Relaxed structures: R3m GeTe(11-20) on P2/c Lu2WO6(001)

3 cells of GeTe(11-20) on 2 of Lu2WO6(001), with [1-102] along [100]; the film is strained by +2.0% and −2.1% in the plane and +0.3% along its normal. The learned potential PET-MAD placed the film on the substrate, for up to three pairs of terminations. DFT then relaxed up to 6 Å on each side of the interface, with the rest of the substrate held and the rest of the film rigid, and the same atoms of each slab alone.

The strained slab of R3m GeTe(11-20) alone (33 Ge and 33 Te atoms), relaxed in r2SCAN+rVV10:
66
Lattice="0 7.4543 0 -10.4172 0 0 0 0 34.56" pbc="T T F"
Te -7.918 1.946 6.815
Te -0.975 4.429 6.812
Te -4.445 6.915 6.813
Ge -2.915 1.647 7.035
Ge -6.387 4.131 7.036
Ge -9.862 6.614 7.037
Ge -6.257 0.505 8.673
Ge -9.732 2.991 8.673
Ge -2.785 5.475 8.673
Te -1.014 0.687 8.854
Te -4.485 3.171 8.854
Te -7.958 5.656 8.855
Te -7.896 1.901 11.035
Te -0.952 4.386 11.036
Te -4.423 6.87 11.036
Ge -2.779 1.554 11.135
Ge -6.251 4.039 11.134
Ge -9.724 6.524 11.135
Ge -6.132 0.343 13.084
Te -0.953 0.659 13.091
Ge -9.605 2.827 13.084
Te -4.425 3.144 13.091
Ge -2.66 5.312 13.084
Te -7.898 5.629 13.091
Ge -2.66 1.585 15.178
Te -7.898 1.902 15.186
Ge -6.132 4.07 15.178
Te -0.953 4.386 15.186
Ge -9.605 6.555 15.178
Te -4.425 6.871 15.186
Ge -6.132 0.343 17.272
Te -0.953 0.659 17.28
Ge -9.605 2.827 17.272
Te -4.425 3.144 17.28
Ge -2.66 5.312 17.272
Te -7.898 5.629 17.28
Ge -2.66 1.585 19.367
Te -7.898 1.902 19.374
Ge -6.132 4.07 19.367
Te -0.953 4.386 19.374
Ge -9.605 6.555 19.367
Te -4.425 6.871 19.374
Ge -6.132 0.343 21.461
Te -0.953 0.659 21.468
Ge -9.605 2.827 21.461
Te -4.425 3.144 21.468
Ge -2.66 5.312 21.461
Te -7.898 5.629 21.468
Ge -2.772 1.553 23.442
Ge -6.244 4.038 23.442
Ge -9.717 6.523 23.442
Te -7.901 1.888 23.506
Te -0.957 4.373 23.506
Te -4.429 6.858 23.506
Te -1.001 0.683 25.775
Te -4.474 3.168 25.775
Te -7.946 5.653 25.775
Ge -6.229 0.492 25.956
Ge -9.701 2.977 25.956
Ge -2.757 5.462 25.956
Ge -2.88 1.673 27.587
Ge -6.353 4.157 27.587
Ge -9.825 6.642 27.587
Te -7.907 1.935 27.837
Te -0.962 4.419 27.837
Te -4.435 6.904 27.837

The interface (33 Ge, 32 Lu, 96 O, 33 Te and 16 W atoms), relaxed in r2SCAN+rVV10:
210
Lattice="0 7.4543 0 -10.4172 0 0 0 0 60.48" pbc="T T F"
O -8.381 0.87 7.695
O -3.172 0.87 7.695
O -10.351 6.546 8.857
O -5.143 6.546 8.857
W -9.089 0.436 9.185
W -3.881 0.436 9.185
Lu -9.206 4.472 9.182
Lu -3.997 4.472 9.182
O -9.921 2.238 9.257
O -4.712 2.238 9.257
O -7.967 6.17 9.275
O -2.759 6.17 9.275
O -7.777 0.897 10.578
O -2.568 0.897 10.578
O -5.289 4.483 10.739
O -0.08 4.483 10.739
Lu -6.498 6.3 10.778
Lu -1.29 6.3 10.778
O -7.966 4.023 10.948
O -2.757 4.023 10.948
Lu -6.154 2.369 10.984
Lu -0.946 2.369 10.984
O -10.323 0.431 11.15
O -5.114 0.431 11.15
W -9.165 4.483 12.414
W -3.957 4.483 12.414
O -7.959 6.103 12.442
O -2.751 6.103 12.442
O -9.731 2.741 12.456
O -4.522 2.741 12.456
Lu -8.83 0.678 12.681
Lu -3.621 0.678 12.681
O -5.309 5.643 12.869
O -0.101 5.643 12.869
O -7.079 2.046 13.058
O -1.87 2.046 13.058
O -8.594 4.286 14.152
O -3.386 4.286 14.152
O -10.252 0.738 14.337
O -5.043 0.738 14.337
Lu -6.849 5.606 14.441
Lu -1.641 5.606 14.441
O -7.62 0.177 14.711
O -2.411 0.177 14.711
W -6.485 1.838 14.808
W -1.277 1.838 14.808
O -5.936 3.596 14.808
O -0.727 3.596 14.808
O -5.394 5.966 16.018
O -0.185 5.966 16.018
O -7.913 2.248 16.064
O -2.705 2.248 16.064
Lu -9.175 0.15 16.279
Lu -3.966 0.15 16.279
Lu -9.46 3.877 16.279
Lu -4.252 3.877 16.279
O -5.394 1.788 16.539
O -0.185 1.788 16.539
O -7.913 5.506 16.494
O -2.705 5.506 16.494
O -5.936 4.158 17.75
O -0.727 4.158 17.75
W -6.485 5.916 17.75
W -1.277 5.916 17.75
O -7.62 0.123 17.847
O -2.411 0.123 17.847
Lu -6.849 2.148 18.117
Lu -1.641 2.148 18.117
O -10.252 7.016 18.22
O -5.043 7.016 18.22
O -8.594 3.468 18.405
O -3.386 3.468 18.405
O -7.032 5.717 19.517
O -1.823 5.717 19.517
O -5.374 2.169 19.703
O -0.165 2.169 19.703
Lu -8.777 7.037 19.806
Lu -3.568 7.037 19.806
O -8.006 1.608 20.076
O -2.797 1.608 20.076
W -9.141 3.269 20.173
W -3.932 3.269 20.173
O -9.69 5.027 20.173
O -4.481 5.027 20.173
O -7.712 3.679 21.429
O -2.504 3.679 21.429
O -10.232 7.397 21.384
O -5.023 7.397 21.384
Lu -6.451 1.581 21.644
Lu -1.242 1.581 21.644
Lu -6.166 5.308 21.644
Lu -0.957 5.308 21.644
O -10.232 3.219 21.904
O -5.023 3.219 21.904
O -7.712 6.937 21.859
O -2.504 6.937 21.859
O -9.69 5.589 23.115
O -4.481 5.589 23.115
W -9.141 7.347 23.115
W -3.932 7.347 23.115
O -8.006 1.554 23.212
O -2.797 1.554 23.212
Lu -8.777 3.579 23.482
Lu -3.568 3.579 23.482
O -5.374 0.992 23.586
O -0.165 0.992 23.586
O -7.032 4.899 23.771
O -1.823 4.899 23.771
O -8.525 7.127 24.84
O -3.369 7.106 24.853
Lu -1.669 1.037 25.136
O -10.269 3.623 25.105
O -5.072 3.583 25.076
Lu -6.823 1.065 25.203
O -7.677 3.1 25.483
O -2.465 3.117 25.481
W -6.466 4.688 25.526
O -5.927 6.452 25.517
O -0.738 6.451 25.512
W -1.287 4.692 25.573
O -0.255 1.345 26.748
O -5.349 1.355 26.734
Lu -9.392 6.714 26.823
O -7.783 5.189 26.949
Lu -4.295 6.809 26.945
O -2.72 0.911 27.024
O -2.598 5.195 27.009
Lu -9.205 2.916 27.137
O -7.914 0.873 27.171
Lu -3.89 2.919 27.2
O -0.125 4.637 27.321
O -5.226 4.672 27.26
W -1.354 1.121 28.429
W -6.544 1.318 28.547
O -7.579 3.026 28.483
O -0.167 6.965 28.505
O -2.146 2.831 28.607
O -5.82 6.986 28.557
Lu -6.595 4.863 28.785
Lu -1.442 5.32 28.888
O -5.185 2.429 29.018
O -10.191 2.036 29.145
O -2.428 7.332 29.256
O -7.527 0.908 30.01
Ge -9.076 1.89 30.739
Te -10.299 7.073 31.681
Te -3.331 2.147 31.768
Te -6.765 4.716 31.779
Ge -1.882 4.348 31.866
Ge -5.213 6.925 31.915
Ge -1.599 0.764 33.56
Te -10.388 3.544 33.634
Ge -8.679 5.824 33.617
Te -6.759 0.928 33.694
Te -3.307 5.909 33.685
Ge -5.003 3.09 33.759
Ge -8.513 1.852 35.923
Te -3.255 2.173 35.894
Ge -1.573 4.364 35.884
Te -6.764 4.675 35.886
Ge -5.175 6.88 35.922
Te -10.189 7.172 35.879
Ge -1.507 0.636 37.922
Te -6.745 0.953 37.93
Ge -4.98 3.121 37.922
Te -10.217 3.437 37.93
Ge -8.452 5.605 37.922
Te -3.273 5.922 37.93
Ge -8.452 1.878 40.016
Te -3.273 2.195 40.024
Ge -1.507 4.363 40.016
Te -6.745 4.68 40.024
Ge -4.98 6.848 40.016
Te -10.217 7.164 40.024
Ge -1.507 0.636 42.111
Te -6.745 0.953 42.118
Ge -4.98 3.121 42.111
Te -10.217 3.437 42.118
Ge -8.452 5.605 42.111
Te -3.273 5.922 42.118
Ge -8.452 1.878 44.205
Te -3.273 2.195 44.213
Ge -1.507 4.363 44.205
Te -6.745 4.68 44.213
Ge -4.98 6.848 44.205
Te -10.217 7.164 44.213
Ge -1.507 0.636 46.299
Te -6.745 0.953 46.307
Ge -4.98 3.121 46.299
Te -10.217 3.437 46.307
Ge -8.452 5.605 46.299
Te -3.273 5.922 46.307
Ge -8.564 1.847 48.28
Te -3.276 2.182 48.344
Ge -1.619 4.331 48.28
Te -6.749 4.666 48.344
Ge -5.092 6.816 48.28
Te -10.221 7.151 48.344
Te -6.793 0.976 50.613
Te -10.266 3.461 50.613
Te -3.321 5.946 50.613
Ge -1.604 0.785 50.795
Ge -5.077 3.27 50.795
Ge -8.549 5.755 50.795
Ge -8.672 1.966 52.426
Ge -1.728 4.451 52.426
Ge -5.2 6.936 52.426
Te -3.282 2.228 52.676
Te -6.755 4.713 52.676
Te -10.227 7.197 52.676
